Relaxed structures: I-42d CuInS2(101) on P63/mmc WS2(0001)

2 cells of CuInS2(101) on 8 of WS2(0001), with [010] along [1-100]; the film is strained by +2.3% and −0.2% in the plane and −0.8% along its normal. The learned potential PET-MAD placed the film on the substrate, for up to three pairs of terminations. DFT then relaxed up to 6 Å on each side of the interface, with the rest of the substrate held and the rest of the film rigid, and the same atoms of each slab alone.

The interface (20 Cu, 20 In, 104 S and 32 W atoms), relaxed in r2SCAN+rVV10:
176
Lattice="0 5.4861 0 -12.6696 0 0 0 0 61.44" pbc="T T F"
S -11.085 0.913 6.891
S -7.917 0.913 6.891
S -4.75 0.913 6.891
S -1.583 0.913 6.891
S -9.501 3.656 6.891
S -6.334 3.656 6.891
S -3.166 3.656 6.891
S 0.001 3.656 6.891
W -9.503 1.827 8.452
W -6.335 1.827 8.452
W -3.168 1.827 8.452
W 0 1.827 8.452
W -11.086 4.57 8.452
W -7.919 4.57 8.452
W -4.752 4.57 8.452
W -1.584 4.57 8.452
S -11.086 0.914 10.014
S -7.918 0.914 10.014
S -4.751 0.914 10.014
S -1.584 0.914 10.014
S -9.502 3.657 10.014
S -6.335 3.657 10.014
S -3.167 3.657 10.014
S 0 3.657 10.014
S -9.502 1.829 13.067
S -6.335 1.829 13.067
S -3.167 1.829 13.067
S 0 1.829 13.067
S -11.086 4.572 13.067
S -7.918 4.572 13.067
S -4.751 4.572 13.067
S -1.584 4.572 13.067
W -11.086 0.914 14.629
W -7.918 0.914 14.629
W -4.751 0.914 14.629
W -1.584 0.914 14.629
W -9.502 3.657 14.629
W -6.335 3.657 14.629
W -3.167 3.657 14.629
W 0 3.657 14.629
S -9.502 1.829 16.191
S -6.335 1.829 16.191
S -3.167 1.829 16.191
S 0 1.829 16.191
S -11.086 4.572 16.191
S -7.918 4.572 16.191
S -4.751 4.572 16.191
S -1.584 4.572 16.191
S -11.086 0.914 19.277
S -7.918 0.914 19.277
S -4.751 0.914 19.277
S -1.584 0.914 19.277
S -9.502 3.657 19.277
S -6.335 3.657 19.277
S -3.167 3.657 19.277
S 0 3.657 19.277
W -9.502 1.829 20.838
W -6.335 1.829 20.838
W -3.167 1.829 20.838
W 0 1.829 20.838
W -11.086 4.572 20.838
W -7.918 4.572 20.838
W -4.751 4.572 20.838
W -1.584 4.572 20.838
S -11.086 0.914 22.4
S -7.918 0.914 22.4
S -4.751 0.914 22.4
S -1.584 0.914 22.4
S -9.502 3.657 22.4
S -6.335 3.657 22.4
S -3.167 3.657 22.4
S 0 3.657 22.4
S -3.176 1.834 25.446
S -1.588 4.568 25.445
S -12.654 1.822 25.452
S -9.496 1.819 25.49
S -6.348 1.829 25.484
S -11.086 4.561 25.485
S -7.938 4.575 25.48
S -4.762 4.582 25.456
W -11.088 0.904 27.039
W -4.743 0.921 27.026
W -1.586 0.92 27
W -0.016 3.647 27.023
W -6.337 3.67 27.026
W -3.176 3.661 27.012
W -7.92 0.909 27.064
W -9.512 3.642 27.05
S -9.511 1.815 28.626
S -3.156 1.835 28.585
S -0.007 1.812 28.572
S -6.299 1.859 28.609
S -7.926 4.544 28.586
S -11.13 4.555 28.636
S -4.747 4.58 28.592
S -1.603 4.591 28.557
Cu -11.907 4.468 30.856
Cu -5.914 1.848 30.962
S -0.989 3.161 31.202
S -7.441 0.331 31.302
S -10.999 0.391 32.32
S -4.666 3.118 32.268
Cu -2.652 4.124 32.286
Cu -9.014 1.409 32.395
In -0.32 1.761 33.052
In -6.625 4.488 33.122
S -2.185 0.236 33.751
S -8.514 2.999 33.819
In -4.091 1.732 34.309
In -10.45 4.468 34.334
S -6.002 0.362 35.109
S -12.365 3.082 35.087
Cu -7.835 1.674 35.577
Cu -1.507 4.437 35.553
S -9.734 0.509 36.163
S -3.399 3.252 36.163
Cu -11.63 1.695 36.777
Cu -5.295 4.439 36.777
S -0.789 0.355 37.24
S -7.124 3.098 37.24
In -2.749 1.704 38.002
In -9.084 4.447 38.002
S -4.641 0.195 38.608
S -10.976 2.938 38.608
In -6.534 1.703 39.21
In -0.199 4.446 39.21
S -8.497 0.357 39.971
S -2.163 3.1 39.971
Cu -10.332 1.692 40.441
Cu -3.997 4.435 40.441
S -12.229 0.509 41.049
S -5.894 3.252 41.049
Cu -1.455 1.695 41.663
Cu -7.79 4.439 41.663
S -3.283 0.355 42.126
S -9.618 3.098 42.126
In -5.244 1.704 42.888
In -11.579 4.447 42.888
S -7.136 0.195 43.493
S -0.801 2.938 43.493
In -9.028 1.703 44.096
In -2.693 4.446 44.096
S -10.992 0.357 44.856
S -4.657 3.1 44.856
Cu -0.156 1.692 45.326
Cu -6.491 4.435 45.326
S -2.053 0.509 45.935
S -8.388 3.252 45.935
Cu -3.949 1.695 46.549
Cu -10.284 4.439 46.549
S -5.778 0.355 47.012
S -12.113 3.098 47.012
In -7.738 1.704 47.773
In -1.403 4.447 47.773
S -9.63 0.195 48.379
S -3.296 2.938 48.379
In -11.522 1.703 48.982
In -5.188 4.446 48.982
S -0.801 0.359 49.733
S -7.136 3.102 49.733
Cu -2.646 1.68 50.228
Cu -8.981 4.423 50.228
S -4.517 0.476 50.824
S -10.852 3.219 50.824
Cu -6.339 1.794 51.467
Cu -0.004 4.537 51.467
S -8.215 0.446 51.815
S -1.881 3.189 51.815
In -10.248 1.678 52.729
In -3.913 4.421 52.729
In -1.448 1.299 53.288
In -7.783 4.043 53.288
S -12.021 0.115 53.388
S -5.687 2.858 53.388
S -3.203 0.347 54.571
S -9.538 3.09 54.571

The strained slab of I-42d CuInS2(101) alone (20 Cu, 20 In and 40 S atoms), relaxed in r2SCAN+rVV10:
80
Lattice="0 5.4861 0 -12.6696 0 0 0 0 38.4" pbc="T T F"
S -7.346 0.262 7.404
S -1.01 3.008 7.406
Cu -5.908 1.719 7.983
Cu -12.24 4.463 7.984
Cu -8.754 1.382 8.675
Cu -2.426 4.122 8.676
S -10.922 0.457 8.811
S -4.59 3.198 8.811
In -0.327 1.804 9.426
In -6.662 4.547 9.426
S -2.166 0.242 10.175
S -8.5 2.986 10.177
In -4.11 1.697 10.768
In -10.446 4.44 10.768
S -6.042 0.324 11.509
S -12.377 3.067 11.509
Cu -7.845 1.687 11.972
Cu -1.51 4.43 11.971
S -9.733 0.498 12.583
S -3.398 3.241 12.583
Cu -11.629 1.685 13.197
Cu -5.294 4.428 13.197
S -0.787 0.344 13.66
S -7.122 3.087 13.66
In -2.748 1.693 14.421
In -9.083 4.436 14.421
S -4.64 0.184 15.027
S -10.975 2.927 15.027
In -6.532 1.692 15.63
In -0.197 4.436 15.63
S -8.496 0.346 16.39
S -2.161 3.089 16.39
Cu -10.33 1.681 16.86
Cu -3.995 4.424 16.86
S -12.227 0.498 17.469
S -5.892 3.241 17.469
Cu -1.454 1.685 18.082
Cu -7.788 4.428 18.082
S -3.282 0.344 18.546
S -9.617 3.087 18.546
In -5.243 1.693 19.307
In -11.577 4.436 19.307
S -7.135 0.184 19.913
S -0.8 2.927 19.913
In -9.027 1.692 20.516
In -2.692 4.436 20.516
S -10.991 0.346 21.276
S -4.656 3.089 21.276
Cu -0.155 1.681 21.746
Cu -6.49 4.424 21.746
S -2.052 0.498 22.354
S -8.387 3.241 22.354
Cu -3.948 1.685 22.968
Cu -10.283 4.428 22.968
S -5.776 0.344 23.431
S -12.111 3.087 23.431
In -7.737 1.693 24.193
In -1.402 4.436 24.193
S -9.629 0.184 24.799
S -3.294 2.927 24.799
In -11.521 1.692 25.401
In -5.186 4.436 25.401
S -0.8 0.349 26.153
S -7.135 3.092 26.153
Cu -2.645 1.669 26.648
Cu -8.98 4.412 26.648
S -4.515 0.465 27.243
S -10.85 3.208 27.243
Cu -6.338 1.784 27.887
Cu -0.003 4.527 27.887
S -8.214 0.436 28.235
S -1.879 3.179 28.235
In -10.247 1.668 29.149
In -3.912 4.411 29.149
In -1.446 1.289 29.708
In -7.781 4.032 29.708
S -12.02 0.104 29.807
S -5.685 2.847 29.807
S -3.202 0.337 30.991
S -9.537 3.08 30.991

The interface (20 Cu, 20 In, 104 S and 32 W atoms), relaxed in r2SCAN+rVV10:
176
Lattice="0 5.4861 0 -12.6696 0 0 0 0 61.44" pbc="T T F"
S -11.085 0.913 6.721
S -7.917 0.913 6.721
S -4.75 0.913 6.721
S -1.583 0.913 6.721
S -9.501 3.656 6.721
S -6.334 3.656 6.721
S -3.166 3.656 6.721
S 0.001 3.656 6.721
W -9.503 1.827 8.282
W -6.335 1.827 8.282
W -3.168 1.827 8.282
W 0 1.827 8.282
W -11.086 4.57 8.282
W -7.919 4.57 8.282
W -4.752 4.57 8.282
W -1.584 4.57 8.282
S -11.086 0.914 9.845
S -7.918 0.914 9.845
S -4.751 0.914 9.845
S -1.584 0.914 9.845
S -9.502 3.657 9.845
S -6.335 3.657 9.845
S -3.167 3.657 9.845
S 0 3.657 9.845
S -9.502 1.829 12.897
S -6.335 1.829 12.897
S -3.167 1.829 12.897
S 0 1.829 12.897
S -11.086 4.572 12.897
S -7.918 4.572 12.897
S -4.751 4.572 12.897
S -1.584 4.572 12.897
W -11.086 0.914 14.459
W -7.918 0.914 14.459
W -4.751 0.914 14.459
W -1.584 0.914 14.459
W -9.502 3.657 14.459
W -6.335 3.657 14.459
W -3.167 3.657 14.459
W 0 3.657 14.459
S -9.502 1.829 16.021
S -6.335 1.829 16.021
S -3.167 1.829 16.021
S 0 1.829 16.021
S -11.086 4.572 16.021
S -7.918 4.572 16.021
S -4.751 4.572 16.021
S -1.584 4.572 16.021
S -11.086 0.914 19.107
S -7.918 0.914 19.107
S -4.751 0.914 19.107
S -1.584 0.914 19.107
S -9.502 3.657 19.107
S -6.335 3.657 19.107
S -3.167 3.657 19.107
S 0 3.657 19.107
W -9.502 1.829 20.669
W -6.335 1.829 20.669
W -3.167 1.829 20.669
W 0 1.829 20.669
W -11.086 4.572 20.669
W -7.918 4.572 20.669
W -4.751 4.572 20.669
W -1.584 4.572 20.669
S -11.086 0.914 22.23
S -7.918 0.914 22.23
S -4.751 0.914 22.23
S -1.584 0.914 22.23
S -9.502 3.657 22.23
S -6.335 3.657 22.23
S -3.167 3.657 22.23
S 0 3.657 22.23
S -12.663 0.004 25.286
S -3.167 0.006 25.281
S -11.087 2.741 25.287
S -7.92 2.74 25.28
S -4.747 2.744 25.282
S -1.581 2.746 25.285
S -9.5 5.479 25.289
S -6.336 5.481 25.281
W -9.503 1.824 26.843
W -6.333 1.826 26.837
W -3.167 1.832 26.845
W -11.084 4.567 26.849
W -4.749 4.573 26.841
W -1.583 4.581 26.839
W -12.668 1.831 26.852
W -7.915 4.565 26.85
S -6.328 0.003 28.403
S -3.17 0.001 28.408
S -11.083 2.739 28.418
S -7.917 2.725 28.393
S -4.751 2.745 28.412
S -1.587 2.763 28.395
S -12.665 5.483 28.408
S -9.5 5.483 28.416
S -1.265 1.336 31.224
S -7.562 4.2 31.281
S -5.18 1.087 32.321
S -11.515 3.822 32.327
In -3.101 2.301 32.382
In -9.454 5.062 32.414
In -6.944 2.648 33.035
In -0.616 5.371 33.049
S -8.994 1.439 33.914
S -2.664 4.153 33.906
Cu -4.547 0.018 34.245
Cu -10.884 2.766 34.26
S -0.018 1.455 34.923
S -6.349 4.2 34.926
Cu -1.892 2.676 35.51
Cu -8.22 5.43 35.504
S -3.733 1.328 35.993
S -10.063 4.082 35.997
In -5.678 2.678 36.76
In -12.013 5.421 36.76
S -7.571 1.169 37.366
S -1.236 3.912 37.366
In -9.462 2.677 37.968
In -3.128 5.42 37.968
S -11.426 1.331 38.729
S -5.092 4.074 38.729
Cu -0.591 2.666 39.199
Cu -6.926 5.409 39.199
S -2.488 1.483 39.807
S -8.823 4.226 39.807
Cu -4.384 2.67 40.421
Cu -10.719 5.412 40.421
S -6.212 1.329 40.884
S -12.547 4.072 40.884
In -8.173 2.678 41.646
In -1.838 5.421 41.646
S -10.065 1.169 42.251
S -3.73 3.912 42.251
In -11.957 2.677 42.854
In -5.622 5.42 42.854
S -1.251 1.331 43.614
S -7.586 4.074 43.614
Cu -3.085 2.666 44.084
Cu -9.42 5.409 44.084
S -4.982 1.483 44.693
S -11.317 4.226 44.693
Cu -6.878 2.67 45.307
Cu -0.543 5.412 45.307
S -8.707 1.329 45.77
S -2.372 4.072 45.77
In -10.667 2.678 46.531
In -4.333 5.421 46.531
S -12.559 1.169 47.137
S -6.225 3.912 47.137
In -1.782 2.677 47.74
In -8.117 5.42 47.74
S -3.746 1.331 48.5
S -10.081 4.074 48.5
Cu -5.58 2.666 48.97
Cu -11.915 5.409 48.97
S -7.477 1.483 49.578
S -1.142 4.226 49.578
Cu -9.356 2.674 50.191
Cu -3.022 5.418 50.191
S -11.158 1.312 50.649
S -4.823 4.055 50.649
In -0.419 2.68 51.392
In -6.753 5.423 51.392
S -2.354 1.224 51.979
S -8.689 3.967 51.979
In -10.53 0.037 52.731
In -4.195 2.78 52.731
S -6.283 1.453 53.33
S -12.618 4.196 53.33
Cu -8.451 2.356 53.493
Cu -2.116 5.099 53.493
Cu -11.324 2.685 54.138
Cu -4.989 5.428 54.138
S -9.88 1.246 54.752
S -3.545 3.989 54.752

The strained slab of I-42d CuInS2(101) alone (20 Cu, 20 In and 40 S atoms), relaxed in r2SCAN+rVV10:
80
Lattice="0 5.4861 0 -12.6696 0 0 0 0 38.4" pbc="T T F"
S -1.322 1.332 7.408
S -7.656 4.075 7.408
S -5.167 1.096 8.596
S -11.501 3.839 8.595
In -3.072 2.282 8.701
In -9.405 5.025 8.702
In -6.941 2.661 9.248
In -0.605 5.404 9.247
S -8.973 1.431 10.168
S -2.639 4.174 10.167
Cu -4.521 0.034 10.522
Cu -10.856 2.777 10.521
S -0.002 1.454 11.158
S -6.337 4.198 11.157
Cu -1.874 2.655 11.748
Cu -8.207 5.396 11.748
S -3.722 1.341 12.251
S -10.057 4.084 12.251
In -5.673 2.681 13
In -12.008 5.424 13
S -7.565 1.172 13.606
S -1.23 3.915 13.606
In -9.457 2.68 14.209
In -3.122 5.423 14.209
S -11.421 1.334 14.969
S -5.086 4.077 14.969
Cu -0.585 2.669 15.439
Cu -6.92 5.412 15.439
S -2.482 1.486 16.047
S -8.817 4.229 16.047
Cu -4.378 2.673 16.661
Cu -10.713 5.416 16.661
S -6.207 1.332 17.124
S -12.542 4.075 17.124
In -8.167 2.681 17.886
In -1.833 5.424 17.886
S -10.059 1.172 18.491
S -3.725 3.915 18.491
In -11.951 2.68 19.094
In -5.617 5.423 19.094
S -1.246 1.334 19.855
S -7.58 4.077 19.855
Cu -3.08 2.669 20.325
Cu -9.415 5.412 20.325
S -4.977 1.486 20.933
S -11.312 4.229 20.933
Cu -6.873 2.673 21.547
Cu -0.538 5.416 21.547
S -8.701 1.332 22.01
S -2.366 4.075 22.01
In -10.662 2.681 22.771
In -4.327 5.424 22.771
S -12.554 1.172 23.377
S -6.219 3.915 23.377
In -1.776 2.68 23.98
In -8.111 5.423 23.98
S -3.74 1.334 24.74
S -10.075 4.077 24.74
Cu -5.574 2.669 25.21
Cu -11.909 5.412 25.21
S -7.471 1.486 25.819
S -1.136 4.229 25.819
Cu -9.351 2.678 26.431
Cu -3.016 5.421 26.431
S -11.152 1.315 26.89
S -4.817 4.058 26.89
In -0.413 2.683 27.632
In -6.748 5.426 27.632
S -2.349 1.227 28.219
S -8.684 3.97 28.219
In -10.524 0.04 28.971
In -4.189 2.783 28.971
S -6.278 1.456 29.57
S -12.613 4.199 29.57
Cu -8.445 2.359 29.734
Cu -2.11 5.103 29.734
Cu -11.319 2.688 30.378
Cu -4.984 5.432 30.378
S -9.874 1.249 30.992
S -3.539 3.992 30.992
